Relaxed structures: Fm-3m NaBr(100) on Fm-3m LiI(100)

1 cell of NaBr(100) on 1 of LiI(100), with [01-1] along [011]; the film is strained by +1.4% and +1.4% in the plane and −0.3% along its normal. The learned potential PET-MAD placed the film on the substrate, for up to three pairs of terminations. DFT then relaxed up to 6 Å on each side of the interface, with the rest of the substrate held and the rest of the film rigid, and the same atoms of each slab alone.

The interface (7 Br, 7 I, 7 Li and 7 Na atoms), relaxed in r2SCAN+rVV10:
28
Lattice="4.2215 0 0 0 4.2215 0 0 0 51.84" pbc="T T F"
I 2.116 2.107 6.68
Li 0.005 0.001 6.946
Li 2.124 2.118 9.609
I 0.003 4.219 9.74
Li 0 0 12.659
I 2.111 2.111 12.659
I 0 0 15.644
Li 2.111 2.111 15.644
Li 0 0 18.629
I 2.111 2.111 18.629
Li 2.111 2.108 21.549
I 0.004 4.215 21.601
I 2.121 2.1 24.519
Li 0.017 4.206 24.648
Br 0.016 4.204 27.481
Na 2.13 2.088 27.567
Na 0.024 4.204 30.425
Br 2.133 2.094 30.464
Na 2.133 2.092 33.38
Br 0.022 4.203 33.38
Br 2.133 2.092 36.316
Na 0.022 4.203 36.316
Na 2.133 2.092 39.252
Br 0.022 4.203 39.252
Br 2.132 2.088 42.173
Na 0.032 4.206 42.21
Na 2.136 2.089 45.06
Br 0.023 4.197 45.183

The strained slab of Fm-3m NaBr(100) alone (7 Br and 7 Na atoms), relaxed in r2SCAN+rVV10:
14
Lattice="4.2215 0 0 0 4.2215 0 0 0 32" pbc="T T F"
Br 0.025 4.197 7.132
Na 2.137 2.086 7.255
Br 2.133 2.087 10.144
Na 0.023 4.198 10.109
Na 2.133 2.09 13.064
Br 0.022 4.2 13.064
Br 2.133 2.09 16.001
Na 0.022 4.2 16.001
Na 2.133 2.09 18.937
Br 0.022 4.2 18.937
Br 2.132 2.086 21.858
Na 0.032 4.204 21.894
Na 2.136 2.087 24.745
Br 0.023 4.195 24.868
